Relaxed structures: Fm-3m Li2S(110) on Immm LiC(112)

3 cells of Li2S(110) on 3 of LiC(112), with [1-10] along [11-1]; the film is strained by +3.6% and +0.2% in the plane and −0.7% along its normal. The learned potential PET-MAD placed the film on the substrate, for up to three pairs of terminations. DFT then relaxed up to 6 Å on each side of the interface, with the rest of the substrate held and the rest of the film rigid, and the same atoms of each slab alone.

The interface (60 C, 114 Li and 27 S atoms), relaxed in r2SCAN+rVV10:
201
Lattice="4.012 0 0 -0.1512 17.5772 0 0 0 50.4" pbc="T T F"
C -0.028 3.183 7.424
C 1.259 9.042 7.424
C 2.546 14.901 7.424
Li 2.092 2.285 7.568
Li 3.38 8.144 7.568
Li 0.654 14.003 7.568
Li 2.705 4.927 7.693
Li -0.02 10.786 7.693
Li 1.267 16.645 7.693
C 0.766 4.074 7.791
C 2.053 9.934 7.791
C 3.34 15.793 7.791
C 1.608 0.654 9.178
C 2.895 6.513 9.178
C 0.17 12.373 9.178
Li 0.955 5.475 9.454
Li 2.242 11.334 9.454
Li 3.529 17.193 9.454
Li 0.225 2.548 9.553
Li 1.512 8.407 9.553
Li 2.799 14.266 9.553
C 2.304 1.489 9.79
C 3.591 7.348 9.79
C 0.866 13.207 9.79
C 0.451 3.975 11.23
C 1.738 9.834 11.23
C 3.025 15.693 11.23
Li 2.548 2.923 11.436
Li 3.835 8.782 11.436
Li 1.11 14.641 11.436
Li 1.841 0.016 11.506
Li 3.128 5.875 11.506
Li 0.403 11.734 11.506
C 1.211 4.838 11.714
C 2.498 10.697 11.714
C 3.785 16.556 11.714
C 2.063 1.436 13.169
C 3.35 7.295 13.169
C 0.625 13.154 13.169
Li 0.149 0.395 13.381
Li 1.436 6.254 13.381
Li 2.723 12.113 13.381
Li 0.715 3.341 13.466
Li 2.002 9.2 13.466
Li 3.289 15.059 13.466
C 2.813 2.299 13.677
C 0.088 8.158 13.677
C 1.375 14.017 13.677
C 0.936 4.754 15.123
C 2.223 10.613 15.123
C 3.51 16.472 15.123
Li 3.034 3.713 15.335
Li 0.309 9.572 15.335
Li 1.596 15.431 15.335
Li 2.314 0.8 15.419
Li 3.601 6.659 15.419
Li 0.876 12.518 15.419
C 1.687 5.618 15.631
C 2.974 11.477 15.631
C 0.249 17.336 15.631
C 2.535 2.213 17.077
C 3.822 8.072 17.077
C 1.097 13.932 17.077
Li 0.621 1.172 17.288
Li 1.908 7.031 17.288
Li 3.195 12.89 17.288
Li 1.188 4.118 17.373
Li 2.475 9.977 17.373
Li 3.762 15.836 17.373
C 3.286 3.077 17.585
C 0.561 8.936 17.585
C 1.848 14.795 17.585
C 1.409 5.532 19.03
C 2.696 11.391 19.03
C -0.029 17.25 19.03
Li 3.507 4.49 19.242
Li 0.782 10.349 19.242
Li 2.069 16.208 19.242
Li 2.787 1.578 19.327
Li 0.062 7.436 19.327
Li 1.349 13.296 19.327
C 0.873 0.536 19.539
C 2.16 6.395 19.539
C 3.447 12.254 19.539
C 1.603 14.724 20.939
C 3.021 2.978 21.01
C 0.234 8.849 21.033
Li 3.702 13.695 21.14
Li 1.118 1.929 21.21
Li 0.277 16.604 21.243
Li 1.637 4.909 21.344
Li 2.326 7.798 21.253
Li 2.927 10.771 21.251
C 2.378 15.569 21.435
C 3.744 3.849 21.54
C 0.995 9.738 21.472
C 0.706 0.358 22.923
C 3.176 12.273 22.881
C 1.794 6.334 23.04
Li 1.189 11.262 22.964
Li 1.969 14.139 23.127
Li 2.703 16.903 23.133
Li 3.89 5.268 23.225
Li 3.308 2.268 23.256
Li 0.309 8.408 23.392
C -0.009 13.064 23.389
C 1.437 1.21 23.469
C 2.441 7.252 23.591
C 0.888 10.299 24.84
C 3.439 3.645 24.928
Li 2.696 11.496 24.945
C 2.507 15.414 24.851
Li 1.557 2.622 25.095
Li 0.681 14.258 25.093
Li 1.971 5.652 25.307
Li 1.159 17.278 25.27
Li 2.236 8.587 25.375
C 0.118 4.524 25.483
C 0.06 9.672 25.534
C 3.303 16.151 25.477
Li 3.669 2.791 27.123
S 1.704 12.922 27.095
S 1.635 1.292 27.182
Li -0.068 11.373 27.186
Li 3.344 14.588 27.167
Li 3.47 17.463 27.213
Li -0.01 5.718 27.271
S 1.976 7.109 27.3
Li -0.049 8.505 27.317
Li 1.563 14.401 29.134
Li 1.753 2.722 29.173
S 3.807 4.184 29.193
Li 1.854 5.637 29.231
Li 1.864 8.599 29.242
S 3.84 10.045 29.223
Li 1.811 11.533 29.152
S 3.571 15.917 29.171
Li 1.55 17.376 29.173
S 1.777 1.258 31.177
Li 3.786 2.722 31.174
Li 3.806 5.655 31.189
S 1.795 7.116 31.205
Li 3.804 8.578 31.201
Li 3.747 11.523 31.178
S 1.7 12.987 31.168
Li 3.664 14.452 31.166
Li 3.623 17.377 31.175
Li 1.795 2.727 33.175
S 3.788 4.191 33.175
Li 1.77 5.656 33.175
Li 1.745 8.586 33.175
S 3.738 10.05 33.175
Li 1.719 11.515 33.175
Li 1.694 14.445 33.175
S 3.688 15.909 33.175
Li 1.669 17.374 33.175
S 1.808 1.262 35.161
Li 3.801 2.727 35.161
Li 3.776 5.656 35.161
S 1.757 7.121 35.161
Li 3.751 8.586 35.161
Li 3.725 11.515 35.161
S 1.707 12.98 35.161
Li 3.7 14.445 35.161
Li 3.675 17.374 35.161
Li 1.795 2.727 37.148
S 3.788 4.191 37.148
Li 1.77 5.656 37.148
Li 1.745 8.586 37.148
S 3.738 10.05 37.148
Li 1.719 11.515 37.148
Li 1.694 14.445 37.148
S 3.688 15.909 37.148
Li 1.669 17.374 37.148
S 1.809 1.262 39.102
Li 3.805 2.722 39.124
Li 3.774 5.662 39.125
S 1.758 7.121 39.102
Li 3.754 8.581 39.124
Li 3.724 11.521 39.125
S 1.708 12.98 39.102
Li 3.704 14.44 39.124
Li 3.674 17.38 39.125
Li 1.797 2.714 41.095
Li 1.768 5.669 41.095
Li 1.747 8.573 41.095
Li 1.718 11.528 41.095
Li 1.696 14.432 41.095
Li 1.667 17.387 41.095
S 3.79 4.192 41.153
S 3.74 10.051 41.153
S 3.689 15.91 41.153
S 1.812 1.262 43.035
Li 3.811 2.554 42.985
Li 3.771 5.829 42.987
S 1.761 7.121 43.035
Li 3.761 8.413 42.985
Li 3.72 11.688 42.987
S 1.711 12.98 43.035
Li 3.71 14.272 42.985
Li 3.67 17.547 42.987

The strained slab of Fm-3m Li2S(110) alone (54 Li and 27 S atoms), relaxed in r2SCAN+rVV10:
81
Lattice="4.012 0 0 -0.1512 17.5772 0 0 0 28.8" pbc="T T F"
S 1.811 1.272 6.527
S 1.763 7.132 6.53
S 1.711 12.99 6.527
Li 3.81 2.567 6.572
Li 3.772 5.841 6.579
Li 3.762 8.425 6.58
Li 3.719 11.698 6.573
Li 3.715 14.279 6.578
Li 3.668 17.557 6.578
S 3.789 4.202 8.408
S 3.74 10.061 8.408
S 3.689 15.92 8.407
Li 1.795 2.726 8.465
Li 1.772 5.675 8.465
Li 1.748 8.588 8.466
Li 1.718 11.539 8.466
Li 1.7 14.443 8.465
Li 1.669 17.395 8.465
Li 3.804 2.731 10.437
Li 3.773 5.671 10.435
Li 3.753 8.589 10.437
Li 3.724 11.529 10.437
Li 3.703 14.451 10.437
Li 3.673 17.388 10.435
S 1.808 1.271 10.458
S 1.758 7.13 10.458
S 1.708 12.99 10.46
Li 1.794 2.736 12.413
S 3.788 4.201 12.413
Li 1.769 5.666 12.413
Li 1.744 8.595 12.413
S 3.737 10.06 12.413
Li 1.719 11.525 12.413
Li 1.693 14.454 12.413
S 3.687 15.919 12.413
Li 1.668 17.384 12.413
S 1.807 1.271 14.399
Li 3.8 2.736 14.399
Li 3.775 5.666 14.399
S 1.756 7.13 14.399
Li 3.75 8.595 14.399
Li 3.724 11.525 14.399
S 1.706 12.989 14.399
Li 3.699 14.454 14.399
Li 3.674 17.384 14.399
Li 1.794 2.736 16.385
S 3.788 4.201 16.385
Li 1.769 5.666 16.385
Li 1.744 8.595 16.385
S 3.737 10.06 16.385
Li 1.719 11.525 16.385
Li 1.693 14.454 16.385
S 3.687 15.919 16.385
Li 1.668 17.384 16.385
S 1.808 1.271 18.34
S 1.758 7.13 18.34
S 1.707 12.99 18.34
Li 3.804 2.731 18.362
Li 3.774 5.671 18.363
Li 3.753 8.59 18.362
Li 3.723 11.53 18.363
Li 3.703 14.449 18.362
Li 3.673 17.389 18.363
Li 1.796 2.724 20.332
Li 1.767 5.679 20.333
Li 1.746 8.582 20.332
Li 1.717 11.538 20.333
Li 1.695 14.442 20.332
Li 1.666 17.397 20.333
S 3.789 4.201 20.391
S 3.739 10.06 20.391
S 3.688 15.919 20.391
Li 3.81 2.563 22.223
Li 3.77 5.838 22.225
Li 3.76 8.422 22.223
Li 3.719 11.697 22.225
Li 3.709 14.281 22.223
Li 3.669 17.556 22.225
S 1.811 1.271 22.273
S 1.76 7.13 22.273
S 1.71 12.989 22.273
